Relaxed surfaces of Y4BeBr5 (C2/m)

Miller indices refer to the conventional cell with roughly a = 18.1 Å, b = 3.9 Å, c = 8.3 Å, beta = 103.5°. A slab's termination, or an adsorbate's site, needn't be the most stable one. Unless it was free, the lattice is the bulk crystal's, which may come from another functional.

A (100) slab (2 Be, 10 Br and 8 Y atoms), relaxed in r2SCAN:
20
Lattice="3.8942 0 0 0 8.3497 0 0 0 30.2245" pbc="T T F"
Br 0 4.208 7.648
Br 0 8.316 7.645
Y 1.947 6.262 8.162
Br 1.947 2.101 10.682
Y 0 4.408 10.715
Be 1.947 6.262 10.732
Y 0 8.132 10.721
Y 1.947 6.326 13.341
Br 0 0.072 13.675
Br 0 4.163 13.781
Br 1.947 6.299 16.443
Br 1.947 2.04 16.55
Y 0 4.137 16.884
Br 0 0.012 19.542
Y 1.947 2.33 19.504
Be 0 4.201 19.492
Y 1.947 6.055 19.509
Y 0 4.2 22.063
Br 1.947 2.146 22.579
Br 1.947 6.254 22.576

A (001) slab (4 Be, 20 Br and 16 Y atoms), relaxed in r2SCAN:
40
Lattice="7.7883 0 0 1.9471 9.0321 0 0 0 31.551" pbc="T T F"
Br 7.788 0.887 7.821
Br 1.933 4.307 8.932
Br 5.855 4.313 8.933
Y 1.849 1.503 9.912
Y 5.939 1.503 9.912
Br 3.881 7.479 10.385
Br 7.802 7.475 10.389
Y 3.893 4.447 11.025
Y 7.789 4.457 11.079
Be 3.895 1.909 11.668
Be 7.788 1.933 11.753
Y 1.947 8.429 12.402
Y 5.841 8.416 12.351
Br 1.963 5.388 13.057
Br 5.825 5.387 13.053
Y 1.96 2.345 13.526
Y 5.828 2.344 13.527
Br 3.911 8.573 14.494
Br 7.771 8.571 14.493
Br 3.894 2.887 15.773
Br 7.788 2.879 15.778
Br 1.93 6.225 17.057
Br 5.858 6.228 17.058
Y 1.934 3.421 18.025
Y 5.854 3.422 18.024
Br 1.931 0.378 18.495
Br 5.857 0.379 18.498
Y 3.894 6.369 19.149
Y 7.788 6.382 19.2
Be 3.895 3.833 19.798
Be 7.788 3.857 19.883
Y 3.893 1.309 20.472
Y 7.79 1.319 20.527
Br 1.96 7.319 21.166
Br 5.828 7.323 21.162
Y 2.045 4.263 21.639
Y 5.744 4.263 21.639
Br 1.961 1.459 22.619
Br 5.827 1.453 22.618
Br 3.895 4.879 23.73

A (11-2) slab (4 Be, 20 Br and 16 Y atoms), relaxed in r2SCAN:
40
Lattice="9.2396 0 0 3.5201 10.8621 0 0 0 24.1539" pbc="T T F"
Br 5.111 7.362 7.018
Br 8.984 9.06 7.378
Br 3.734 1.634 7.679
Br 7.29 3.532 7.686
Br 10.955 5.394 7.767
Be 12.682 10.759 7.831
Y 6.728 0.733 7.896
Y 11.832 8.313 7.87
Y 5.913 9.897 7.883
Y 10.039 2.513 8.108
Y 3.521 10.833 10.428
Y 7.576 3.356 10.629
Br 4.618 4.284 10.616
Br 8.11 6.184 10.611
Br 6.229 0.725 10.712
Y 3.272 1.667 10.684
Be 0.826 2.545 10.72
Y 10.863 5.056 10.732
Br 2.581 7.931 10.698
Br 6.301 9.666 10.661
Y 0.838 2.523 13.422
Be 1.636 5.033 13.433
Br 5.473 6.854 13.441
Br 3.592 1.395 13.543
Br 7.084 3.295 13.537
Y 4.126 4.223 13.525
Y 8.43 5.912 13.47
Br 8.92 8.775 13.493
Br 12.641 10.51 13.456
Y 11.7 7.607 13.726
Y 1.663 5.066 16.046
Y 4.973 6.845 16.258
Be 2.54 7.682 16.323
Y 9.308 8.543 16.271
Y 3.39 10.128 16.284
Br 0.747 2.185 16.387
Br 4.411 4.047 16.468
Br 7.967 5.945 16.475
Br 6.238 9.381 16.776
Br 6.59 0.216 17.136

A (110) slab (3 Be, 15 Br and 12 Y atoms), relaxed in r2SCAN:
30
Lattice="8.3497 0 0 -2.0791 9.0027 0 0 0 27.9865" pbc="T T F"
Br 4.671 6.321 7.166
Br 6.508 2.665 8.628
Y 4.266 8.725 8.584
Y 6.078 5.752 9.561
Br 2.05 8.215 10.2
Be 6.134 8.28 10.184
Y -0.136 1.762 10.823
Br -0.033 4.825 11.22
Br 4.122 4.81 11.352
Y -0.303 7.795 12.071
Y 4.417 7.753 12.094
Br 2.075 1.681 12.644
Br 6.194 1.754 12.849
Y 6.218 4.792 13.384
Br 2.096 7.318 13.993
Be 6.271 7.318 13.993
Y 0.052 0.842 14.603
Br 0.077 3.88 15.138
Br 4.196 3.952 15.343
Y 4.494 6.841 15.915
Y -0.225 6.883 15.893
Br 2.148 0.824 16.635
Br 6.304 0.809 16.767
Y 6.407 3.872 17.163
Br 2.142 6.421 17.786
Be 6.407 6.356 17.803
Y -1.887 8.885 18.426
Br -0.237 2.969 19.358
Y -0.075 5.911 19.403
Br -0.479 8.315 20.82

A (310) slab (4 Be, 20 Br and 16 Y atoms), relaxed in r2SCAN:
40
Lattice="8.3497 0 0 -2.0791 10.5535 0 0 0 31.5501" pbc="T T F"
Br 4.829 5.702 7.442
Y 6.15 4.341 9.543
Y 4.285 7.348 9.688
Br 4.172 2.73 10.722
Br -0.026 2.885 10.681
Br 4.456 10.005 10.748
Br 2.044 6.306 10.96
Be 6.124 6.364 11.059
Y 6.151 8.445 12.539
Y 6.267 1.977 12.612
Y -0.29 5.212 12.597
Y 4.39 5.189 12.576
Br 0.054 0.527 14.007
Br 4.188 0.542 14.013
Br 2.095 4.093 14.149
Be 6.263 4.053 14.194
Br 0.033 7.694 14.155
Br 4.077 7.698 14.343
Y 6.306 6.237 15.645
Y 4.399 2.961 15.778
Y -0.207 3.059 15.772
Y 4.156 10.336 15.905
Br 6.385 8.875 17.207
Br 2.097 1.926 17.401
Be 6.279 1.966 17.356
Br 2.08 8.879 17.395
Br 0.003 5.478 17.537
Br 4.137 5.493 17.543
Y 6.274 4.042 18.938
Y 4.482 0.808 18.953
Y 8.152 0.83 18.974
Y 4.311 8.128 19.011
Be 4.338 10.209 20.491
Br 0.069 10.267 20.591
Br 0.019 3.289 20.828
Br 6.006 6.568 20.802
Br 4.218 3.134 20.87
Y 6.177 9.225 21.863
Y 6.391 1.679 22.007
Br 7.712 0.318 24.108

A (11-1) slab (6 Be, 30 Br and 24 Y atoms), relaxed in r2SCAN:
60
Lattice="9.2396 0 0 -3.8407 17.6177 0 0 0 25.8343" pbc="T T F"
Br 4.99 7.123 7.524
Br -1.415 15.936 7.594
Br 4.379 13.996 7.81
Br -0.309 8.686 8.381
Br 2.404 17.469 8.462
Y 2.522 7.91 8.626
Y 5.276 16.561 8.663
Y 5.836 9.307 9.121
Y 3.209 0.477 9.176
Be 0.718 1.302 9.382
Be 3.371 10.125 9.381
Y 7.525 2.075 9.722
Y 0.955 10.936 9.74
Br 4.543 3.026 9.807
Br -2.001 11.815 9.789
Y 4.253 12.546 10.33
Y 1.596 3.665 10.419
Br 8.103 4.807 10.393
Br 1.492 13.647 10.506
Br 2.519 6.482 11.08
Br 5.265 15.366 11.269
Br 6.293 8.223 11.678
Br -0.223 17.037 11.763
Y 0.822 0.598 11.879
Y 3.504 9.422 11.884
Br 7.056 1.239 12.437
Br 0.507 10.055 12.429
Y 6.789 10.934 12.632
Y 4.095 2.127 12.674
Be 1.641 2.94 12.917
Be 4.341 11.749 12.917
Y -0.812 3.753 13.16
Y 1.893 12.564 13.202
Br 5.466 4.641 13.397
Br -1.065 13.443 13.406
Y 2.46 5.283 13.955
Y 5.177 14.076 13.95
Br -0.335 6.461 14.071
Br 2.389 15.275 14.156
Br 3.417 8.132 14.565
Br -3.077 17.016 14.754
Br -2.05 9.851 15.328
Br 4.419 1.073 15.441
Y 1.687 2.215 15.416
Y 4.428 10.952 15.504
Br 7.979 2.854 16.027
Br 1.443 11.683 16.045
Y 4.997 3.805 16.112
Y -1.513 12.562 16.094
Be 2.564 4.578 16.452
Be 5.31 13.373 16.453
Y 0.074 5.403 16.658
Y 2.845 14.191 16.713
Y 3.406 6.937 17.171
Y -3.081 15.588 17.208
Br 6.278 6.028 17.372
Br -0.249 14.812 17.453
Br 4.302 9.502 18.024
Br 0.857 7.562 18.24
Br 3.692 16.375 18.31

A (11-1) slab (3 Be, 15 Br and 12 Y atoms), relaxed in r2SCAN with the first 10 atoms held:
30
Lattice="9.2132 0 0 -2.7072 8.8341 0 0 0 25.2266" pbc="T T F"
Br 1.126 3.214 11.161
Y 0.862 0.264 11.335
Br -1.626 6.048 11.745
Y 7.62 2.954 12.072
Be 7.567 0.354 12.309
Y 4.807 6.587 12.547
Br 4.84 3.494 12.874
Y 5.059 0.444 13.284
Br 2.088 6.328 13.457
Br 2.138 0.531 14.065
Br 2.576 2.388 6.947
Br -0.072 5.667 7.786
Y -0.162 8.621 8.019
Y 0.244 2.543 8.569
Be -2.532 8.787 8.777
Y 6.596 6.246 9.091
Br 6.644 3.111 9.201
Br 3.838 5.996 9.801
Y 6.878 0.113 9.858
Br 3.889 0.176 10.484
Br -0.64 3.626 14.76
Y 8.373 0.654 14.937
Br 5.843 6.43 15.38
Y 5.827 3.338 15.532
Be 5.797 0.77 15.735
Y 3.046 6.982 16.032
Y 3.352 0.892 16.617
Br 3.342 3.886 16.818
Br 0.621 0.946 17.441
Br 0.913 7.174 17.801

A (401) slab (3 Be, 15 Br and 12 Y atoms), relaxed in r2SCAN with the first 17 atoms held:
30
Lattice="3.8942 0 0 1.9471 20.7338 0 0 0 29.5653" pbc="T T F"
Y 3.894 3.634 12.039
Y 1.947 10.57 12.393
Br 3.894 12.719 12.895
Br 1.947 5.734 13.013
Br 1.947 19.483 13.13
Y 1.947 0.899 13.633
Y 3.894 7.835 13.987
Br 3.894 16.385 14.729
Br 3.894 2.646 14.836
Be 1.947 9.516 14.783
Y 3.894 11.196 15.578
Y 1.947 18.132 15.933
Br 3.894 20.281 16.435
Br 1.947 13.297 16.552
Br 3.894 6.312 16.67
Y 1.947 8.462 17.172
Y 3.894 15.397 17.527
Br 3.894 1.297 7.634
Y 1.947 3.011 8.927
Br 3.894 5.094 9.306
Y 3.894 0.39 10.535
Br 3.894 8.92 11.085
Be 1.947 1.95 11.256
Be 1.947 17.075 18.322
Br 3.894 10.119 18.466
Y 3.894 18.834 19.19
Br 1.947 20.698 20.054
Br 3.894 13.881 20.215
Y 1.947 15.954 20.648
Br 3.894 17.542 22.016

A (201) slab (3 Be, 15 Br and 12 Y atoms), relaxed in r2SCAN with the first 19 atoms held:
30
Lattice="3.8942 0 0 1.9471 13.6388 0 0 0 33.3615" pbc="T T F"
Br 1.947 9.186 12.291
Y 3.894 0.547 12.504
Br 3.894 5.778 13.031
Y 3.894 11.131 13.334
Br 1.947 2.323 13.99
Y 1.947 7.153 14.646
Br 1.947 12.506 14.949
Y 3.894 4.098 15.476
Br 3.894 9.099 15.689
Be 1.947 5.515 16.681
Br 3.894 1.931 17.672
Y 3.894 6.932 17.885
Br 3.894 12.163 18.412
Y 1.947 3.877 18.715
Br 1.947 8.707 19.371
Y 1.947 13.538 20.027
Br 3.894 5.252 20.33
Y 3.894 10.483 20.857
Br 1.947 1.844 21.07
Br 1.947 13.285 7.613
Br 3.894 9.722 8.688
Y 1.947 0.826 9.345
Y 1.947 11.298 10.001
Br 3.894 2.703 10.311
Be 3.894 12.773 11.298
Be 1.947 11.908 22.048
Br 3.894 8.368 23.128
Y 3.894 13.231 23.148
Y 1.947 10.283 24.026
Br 3.894 11.606 25.718

A (40-1) slab (3 Be, 15 Br and 12 Y atoms), relaxed in r2SCAN with the first 19 atoms held:
30
Lattice="3.8942 0 0 1.9471 17.0591 0 0 0 31.3276" pbc="T T F"
Br 1.947 0.22 11.952
Y 1.947 5.558 12.313
Br 1.947 10.525 12.791
Br 3.894 3.578 13.513
Y 1.947 15.664 13.456
Y 3.894 8.552 13.569
Br 3.894 13.69 14.235
Y 1.947 1.598 14.713
Br 1.947 6.936 15.073
Be 0 0 15.664
Br 3.894 10.123 16.254
Y 3.894 15.461 16.615
Br 1.947 3.369 17.093
Y 1.947 8.507 17.758
Br 1.947 13.481 17.815
Y 3.894 1.396 17.872
Br 3.894 6.534 18.537
Y 3.894 11.501 19.015
Br 3.894 16.839 19.375
Br 1.947 7.409 7.701
Y 3.894 5.847 9.174
Br 1.947 3.817 9.772
Y 1.947 8.629 10.494
Be 3.894 7.146 11.384
Be 1.947 9.917 19.958
Y 3.894 8.231 21.01
Br 3.894 13.287 21.506
Br 1.947 6.516 22.146
Y 1.947 11.275 22.158
Br 3.894 9.849 23.689

A (20-1) slab (2 Be, 10 Br and 8 Y atoms), relaxed in r2SCAN with the first 7 atoms held:
20
Lattice="3.8942 0 0 1.9471 10.7971 0 0 0 29.0815" pbc="T T F"
Y 3.894 2.16 12.611
Y 3.894 9.711 12.651
Br 3.894 4.671 14.447
Br 1.947 8.372 14.541
Br 1.947 1.277 14.634
Y 3.894 7.034 16.43
Y 1.947 3.788 16.47
Br 3.894 9.371 7.713
Br 3.894 2.245 7.805
Y 1.947 1.116 9.515
Y 1.947 8.661 9.676
Br 1.947 3.648 11.119
Br 3.894 7.1 11.104
Be 1.947 10.785 11.156
Be 1.947 5.954 17.914
Br 3.894 2.32 18.05
Br 3.894 9.64 18.032
Y 3.894 4.965 19.333
Y 1.947 8.036 19.409
Br 3.894 7.216 21.394
